Relaxed structures: P42/mnm RuO2(100) on P63/mmc Ta2AlC(0001)

6 cells of RuO2(100) on 10 of Ta2AlC(0001), with [01-1] along [1-100]; the film is strained by +0.3% and −2.6% in the plane and +1.7% along its normal. The learned potential PET-MAD placed the film on the substrate, for up to three pairs of terminations. DFT then relaxed up to 6 Å on each side of the interface, with the rest of the substrate held and the rest of the film rigid, and the same atoms of each slab alone.

The interface (20 Al, 20 C, 72 O, 36 Ru and 40 Ta atoms), relaxed in r2SCAN+rVV10:
188
Lattice="0 5.3137 0 -15.3392 0 0 0 0 40.32" pbc="T T F"
Al -12.271 1.766 7.008
Al -9.203 1.766 7.008
Al -6.135 1.766 7.008
Al -3.067 1.766 7.008
Al 0 1.766 7.008
Al -13.805 4.423 7.008
Al -10.737 4.423 7.008
Al -7.669 4.423 7.008
Al -4.601 4.423 7.008
Al -1.534 4.423 7.008
Ta -13.807 0.887 9.233
Ta -10.739 0.887 9.233
Ta -7.671 0.887 9.233
Ta -4.603 0.887 9.233
Ta -1.535 0.887 9.233
Ta -12.273 3.543 9.233
Ta -9.205 3.543 9.233
Ta -6.137 3.543 9.233
Ta -3.069 3.543 9.233
Ta -0.002 3.543 9.233
C -12.271 0 10.485
C -9.203 0 10.485
C -6.135 0 10.485
C -3.067 0 10.485
C 0.001 0 10.485
C -13.805 2.657 10.485
C -10.737 2.657 10.485
C -7.669 2.657 10.485
C -4.601 2.657 10.485
C -1.533 2.657 10.485
Ta -12.271 1.771 11.753
Ta -9.203 1.771 11.753
Ta -6.136 1.771 11.753
Ta -3.068 1.771 11.753
Ta 0 1.771 11.753
Ta -13.805 4.428 11.753
Ta -10.738 4.428 11.753
Ta -7.67 4.428 11.753
Ta -4.602 4.428 11.753
Ta -1.534 4.428 11.753
Al -13.805 0.886 13.972
Al -10.738 0.886 13.972
Al -7.67 0.886 13.972
Al -4.602 0.886 13.972
Al -1.534 0.886 13.972
Al -12.271 3.542 13.972
Al -9.203 3.542 13.972
Al -6.136 3.542 13.972
Al -3.068 3.542 13.972
Al 0 3.542 13.972
Ta -3.065 1.779 16.144
Ta -15.336 1.739 16.205
Ta -12.264 1.765 16.233
Ta -9.21 1.773 16.243
Ta -6.155 1.765 16.197
Ta -13.785 4.404 16.232
Ta -7.675 4.412 16.213
Ta -4.627 4.407 16.157
Ta -1.523 4.413 16.152
Ta -10.734 4.421 16.265
C -3.053 5.301 17.327
C -4.615 2.622 17.447
C -1.579 2.603 17.418
C -9.192 0.001 17.528
C -0.017 0.013 17.464
C -13.83 2.655 17.492
C -10.741 2.653 17.508
C -7.677 2.672 17.511
C -12.228 5.274 17.525
C -6.112 5.298 17.457
Ta -3.091 3.594 18.646
Ta -4.533 0.842 18.661
Ta -13.747 0.863 18.739
Ta -7.589 0.886 18.716
Ta -0.107 3.533 18.675
Ta -1.561 0.846 18.784
Ta -10.752 0.918 18.801
Ta -6.091 3.535 18.777
Ta -9.229 3.571 18.831
Ta -12.322 3.448 18.876
O -15.307 1.779 19.843
O -14.001 4.357 19.798
O -2.997 0.009 19.903
O -4.726 3.512 20.185
O -9.956 5.005 20.2
O -7.518 1.723 20.45
Ru -5.515 1.653 20.892
Ru -12.98 1.782 21.021
Ru -10.78 3.227 20.951
Ru -8.042 5.109 21.017
Ru -0.301 5.103 21.084
Ru -2.858 3.442 21.159
O -11.262 1.574 21.748
O -6.235 0.004 21.777
O -3.667 1.772 21.803
O -8.797 3.493 21.812
O -1.086 3.491 21.877
O -13.932 0.185 21.973
O -1.208 0.844 22.41
O -13.958 2.728 22.402
O -8.804 0.833 22.519
O -6.263 2.695 22.53
O -11.399 4.372 22.469
O -3.765 4.469 22.513
Ru -10.584 0.647 23.323
Ru -2.967 0.748 23.291
Ru -0.365 2.448 23.305
Ru -8.081 2.515 23.275
Ru -13.187 4.298 23.291
Ru -5.54 4.304 23.292
O -9.865 2.308 24.144
O -7.32 4.128 24.144
O -12.377 0.554 24.177
O -4.755 0.6 24.152
O -2.166 2.326 24.158
O -14.969 4.07 24.164
O -14.952 1.408 24.702
O -7.306 1.465 24.714
O -12.418 3.215 24.695
O -4.756 3.239 24.707
O -9.843 4.961 24.741
O -2.198 4.989 24.702
Ru -13.187 1.614 25.568
Ru -5.527 1.631 25.566
Ru -10.636 3.373 25.569
Ru -2.967 3.391 25.563
Ru -0.412 5.148 25.57
Ru -8.074 5.16 25.58
O -13.971 0.021 26.438
O -6.301 0.021 26.438
O -11.415 1.792 26.438
O -3.745 1.792 26.438
O -8.858 3.563 26.438
O -1.188 3.563 26.438
O -8.861 0.906 26.967
O -1.191 0.906 26.967
O -13.973 2.677 26.967
O -6.304 2.677 26.967
O -11.417 4.448 26.967
O -3.747 4.448 26.967
Ru -10.629 0.728 27.84
Ru -2.959 0.728 27.84
Ru -8.072 2.499 27.84
Ru -0.403 2.499 27.84
Ru -13.185 4.271 27.84
Ru -5.516 4.271 27.84
O -12.406 0.55 28.696
O -4.736 0.55 28.696
O -9.849 2.321 28.696
O -2.179 2.321 28.696
O -14.962 4.092 28.696
O -7.292 4.092 28.696
O -14.962 1.434 29.258
O -7.293 1.434 29.258
O -12.406 3.205 29.258
O -4.736 3.205 29.258
O -9.849 4.976 29.258
O -2.18 4.976 29.258
Ru -13.182 1.605 30.121
Ru -5.512 1.605 30.121
Ru -10.625 3.376 30.121
Ru -2.956 3.376 30.121
Ru -8.069 5.147 30.121
Ru -0.399 5.147 30.121
O -13.957 0.004 30.976
O -6.287 0.004 30.976
O -11.4 1.775 30.976
O -3.731 1.775 30.976
O -8.844 3.546 30.976
O -1.174 3.546 30.976
O -8.83 0.875 31.56
O -1.161 0.875 31.56
O -13.944 2.647 31.56
O -6.274 2.647 31.56
O -11.387 4.418 31.56
O -3.717 4.418 31.56
Ru -10.671 0.783 32.4
Ru -3.002 0.783 32.4
Ru -8.115 2.554 32.4
Ru -0.445 2.554 32.4
Ru -13.228 4.326 32.4
Ru -5.558 4.326 32.4
O -12.289 0.383 33.313
O -4.619 0.383 33.313
O -9.732 2.154 33.313
O -2.062 2.154 33.313
O -14.845 3.925 33.313
O -7.175 3.925 33.313

The strained slab of P42/mnm RuO2(100) alone (72 O and 36 Ru atoms), relaxed in r2SCAN+rVV10:
108
Lattice="0 5.3137 0 -15.3392 0 0 0 0 26.88" pbc="T T F"
O -14.849 1.168 6.815
O -7.179 1.168 6.815
O -12.292 2.939 6.815
O -4.623 2.939 6.815
O -9.736 4.71 6.815
O -2.066 4.71 6.815
Ru -13.251 1.594 7.752
Ru -5.581 1.594 7.752
Ru -10.694 3.366 7.752
Ru -3.025 3.365 7.752
Ru -8.138 5.137 7.752
Ru -0.468 5.137 7.752
O -11.407 1.684 8.59
O -3.737 1.684 8.59
O -8.851 3.455 8.59
O -1.181 3.455 8.59
O -13.964 5.226 8.59
O -6.294 5.226 8.59
O -8.869 0.815 9.176
O -1.199 0.815 9.177
O -13.982 2.586 9.176
O -6.312 2.586 9.176
O -11.425 4.357 9.176
O -3.756 4.357 9.177
Ru -10.649 0.644 10.027
Ru -2.979 0.644 10.027
Ru -8.092 2.415 10.027
Ru -0.423 2.416 10.027
Ru -13.206 4.187 10.027
Ru -5.536 4.187 10.027
O -12.436 0.481 10.886
O -4.766 0.481 10.886
O -9.879 2.253 10.886
O -2.21 2.253 10.886
O -14.992 4.024 10.886
O -7.323 4.024 10.886
O -14.994 1.371 11.449
O -7.325 1.371 11.449
O -12.438 3.142 11.449
O -4.768 3.142 11.449
O -9.881 4.913 11.449
O -2.212 4.913 11.449
Ru -13.218 1.547 12.31
Ru -5.548 1.547 12.31
Ru -10.661 3.318 12.31
Ru -2.992 3.318 12.31
Ru -8.105 5.089 12.31
Ru -0.435 5.089 12.31
O -11.439 1.721 13.173
O -3.769 1.721 13.173
O -8.882 3.492 13.173
O -1.213 3.492 13.173
O -13.995 5.263 13.173
O -6.326 5.263 13.173
O -8.885 0.835 13.703
O -1.215 0.835 13.703
O -13.998 2.606 13.703
O -6.328 2.606 13.703
O -11.441 4.377 13.703
O -3.772 4.377 13.703
Ru -10.653 0.657 14.576
Ru -2.983 0.657 14.576
Ru -8.096 2.428 14.576
Ru -0.427 2.428 14.576
Ru -13.209 4.199 14.576
Ru -5.54 4.199 14.576
O -12.43 0.479 15.432
O -4.76 0.479 15.432
O -9.873 2.25 15.432
O -2.203 2.25 15.432
O -14.986 4.021 15.432
O -7.317 4.021 15.432
O -14.986 1.363 15.994
O -7.317 1.363 15.994
O -12.43 3.134 15.994
O -4.76 3.134 15.994
O -9.873 4.905 15.994
O -2.204 4.905 15.994
Ru -13.206 1.534 16.856
Ru -5.536 1.534 16.856
Ru -10.649 3.305 16.856
Ru -2.98 3.305 16.856
Ru -8.093 5.076 16.856
Ru -0.423 5.076 16.856
O -11.425 1.704 17.712
O -3.755 1.704 17.712
O -8.868 3.475 17.712
O -1.198 3.475 17.712
O -13.981 5.246 17.712
O -6.311 5.246 17.712
O -8.854 0.804 18.295
O -1.185 0.804 18.295
O -13.968 2.575 18.295
O -6.298 2.575 18.295
O -11.411 4.347 18.295
O -3.741 4.347 18.295
Ru -10.695 0.712 19.135
Ru -3.026 0.712 19.135
Ru -8.139 2.483 19.135
Ru -0.469 2.483 19.135
Ru -13.252 4.254 19.135
Ru -5.582 4.254 19.135
O -12.313 0.312 20.048
O -4.643 0.312 20.048
O -9.756 2.083 20.048
O -2.086 2.083 20.048
O -14.869 3.854 20.048
O -7.2 3.854 20.048

The interface (20 Al, 20 C, 72 O, 36 Ru and 40 Ta atoms), relaxed in r2SCAN+rVV10:
188
Lattice="0 5.3137 0 -15.3392 0 0 0 0 40.32" pbc="T T F"
Ta -15.335 1.773 7.107
Ta -12.267 1.773 7.107
Ta -9.199 1.773 7.107
Ta -6.131 1.773 7.107
Ta -3.063 1.773 7.107
Ta -13.801 4.43 7.107
Ta -10.733 4.43 7.107
Ta -7.665 4.43 7.107
Ta -4.597 4.43 7.107
Ta -1.529 4.43 7.107
C -15.334 0 8.389
C -12.266 0 8.389
C -9.198 0 8.389
C -6.13 0 8.389
C -3.062 0 8.389
C -13.8 2.657 8.389
C -10.732 2.657 8.389
C -7.664 2.657 8.389
C -4.596 2.657 8.389
C -1.528 2.657 8.389
Ta -13.801 0.886 9.65
Ta -10.734 0.886 9.65
Ta -7.666 0.886 9.65
Ta -4.598 0.886 9.65
Ta -1.53 0.886 9.65
Ta -15.335 3.543 9.65
Ta -12.268 3.543 9.65
Ta -9.2 3.543 9.65
Ta -6.132 3.543 9.65
Ta -3.064 3.543 9.65
Al -12.271 1.771 11.857
Al -9.203 1.771 11.857
Al -6.136 1.771 11.857
Al -3.068 1.771 11.857
Al 0 1.771 11.857
Al -13.805 4.428 11.857
Al -10.738 4.428 11.857
Al -7.67 4.428 11.857
Al -4.602 4.428 11.857
Al -1.534 4.428 11.857
Ta -13.797 0.876 14.078
Ta -10.751 0.896 14.087
Ta -7.664 0.895 14.069
Ta -4.591 0.89 14.091
Ta -1.542 0.869 14.081
Ta -15.337 3.53 14.077
Ta -12.276 3.54 14.104
Ta -3.065 3.543 14.092
Ta -9.217 3.566 14.072
Ta -6.124 3.558 14.078
C -9.211 0.031 15.324
C -13.79 2.644 15.341
C -1.53 2.631 15.329
C -7.69 2.689 15.308
C -4.584 2.675 15.349
C -0.017 5.279 15.339
C -10.762 2.662 15.35
C -12.268 5.305 15.364
C -6.115 5.306 15.351
C -3.076 5.312 15.364
Ta -15.328 1.758 16.529
Ta -6.152 1.799 16.527
Ta -12.291 1.735 16.648
Ta -9.222 1.81 16.556
Ta -3.066 1.761 16.609
Ta -13.818 4.407 16.611
Ta -10.727 4.439 16.61
Ta -1.56 4.374 16.59
Ta -7.686 4.463 16.576
Ta -4.58 4.434 16.658
Al -1.084 0.596 18.698
O -9.277 1.932 18.656
Al -7.618 1.098 18.777
Al -4.843 1.052 18.773
Al -12.176 3.483 18.765
Al -6.181 3.47 18.773
Al -0.01 3.46 18.782
Al -10.71 0.915 18.982
O -4.774 4.584 18.98
Al -13.654 0.534 19.119
Al -8.878 3.684 19.136
Al -3.049 2.509 19.802
O -7.398 2.729 19.938
O -2.009 1.119 20.126
O -12.577 4.625 20.099
O -14.906 2.707 20.279
Ru -10.56 4.582 20.743
Ru -2.702 4.625 20.863
Ru -0.148 0.883 21.035
Ru -5.34 2.594 20.955
Ru -13.009 2.671 21.027
Ru -8.036 0.699 21.124
O -6.152 0.975 21.718
O -3.472 2.814 21.65
O -8.764 4.433 21.712
O -13.693 1.018 21.837
O -11.242 2.713 21.757
O -0.961 4.589 21.774
O -3.611 0.176 22.343
O -11.184 0.13 22.443
O -8.714 1.94 22.385
O -13.796 3.713 22.434
O -6.167 3.693 22.367
O -0.976 1.937 22.459
Ru -10.48 1.769 23.216
Ru -2.786 1.765 23.23
Ru -7.923 3.511 23.239
Ru -5.368 5.3 23.186
Ru -0.251 3.545 23.25
Ru -12.993 5.298 23.255
O -12.241 1.597 24.112
O -4.592 1.607 24.056
O -9.705 3.365 24.097
O -2.046 3.374 24.087
O -7.157 5.142 24.069
O -14.798 5.155 24.103
O -2.038 0.711 24.642
O -7.139 2.485 24.644
O -4.597 4.257 24.621
O -9.71 0.713 24.65
O -14.811 2.494 24.66
O -12.246 4.241 24.659
Ru -7.924 0.887 25.505
Ru -0.253 0.889 25.507
Ru -13.035 2.656 25.517
Ru -5.367 2.658 25.496
Ru -10.472 4.426 25.512
Ru -2.821 4.438 25.5
O -13.815 1.064 26.373
O -6.145 1.064 26.373
O -11.258 2.835 26.373
O -3.589 2.835 26.373
O -8.702 4.606 26.373
O -1.032 4.606 26.373
O -11.261 0.177 26.903
O -3.591 0.177 26.903
O -8.704 1.948 26.903
O -1.035 1.948 26.903
O -13.817 3.72 26.903
O -6.148 3.72 26.903
Ru -13.029 0 27.776
Ru -5.36 0 27.776
Ru -10.473 1.771 27.776
Ru -2.803 1.771 27.776
Ru -7.916 3.542 27.776
Ru -0.247 3.542 27.776
O -12.249 1.593 28.632
O -4.58 1.593 28.632
O -9.693 3.364 28.632
O -2.023 3.364 28.632
O -14.806 5.135 28.632
O -7.136 5.135 28.632
O -9.693 0.705 29.194
O -2.024 0.705 29.194
O -14.806 2.477 29.194
O -7.137 2.477 29.194
O -12.25 4.248 29.194
O -4.58 4.248 29.194
Ru -7.913 0.876 30.056
Ru -0.243 0.876 30.056
Ru -13.026 2.647 30.056
Ru -5.356 2.647 30.056
Ru -10.469 4.419 30.056
Ru -2.8 4.419 30.056
O -13.801 1.046 30.912
O -6.131 1.046 30.912
O -11.244 2.817 30.912
O -3.575 2.817 30.912
O -8.688 4.589 30.912
O -1.018 4.589 30.912
O -11.231 0.147 31.495
O -3.561 0.147 31.495
O -8.674 1.918 31.495
O -1.005 1.918 31.495
O -13.787 3.689 31.495
O -6.118 3.689 31.495
Ru -13.072 0.054 32.335
Ru -5.402 0.054 32.335
Ru -10.515 1.826 32.335
Ru -2.845 1.826 32.335
Ru -7.958 3.597 32.335
Ru -0.289 3.597 32.335
O -12.133 1.425 33.248
O -4.463 1.425 33.248
O -9.576 3.197 33.248
O -1.906 3.197 33.248
O -14.689 4.968 33.248
O -7.019 4.968 33.248
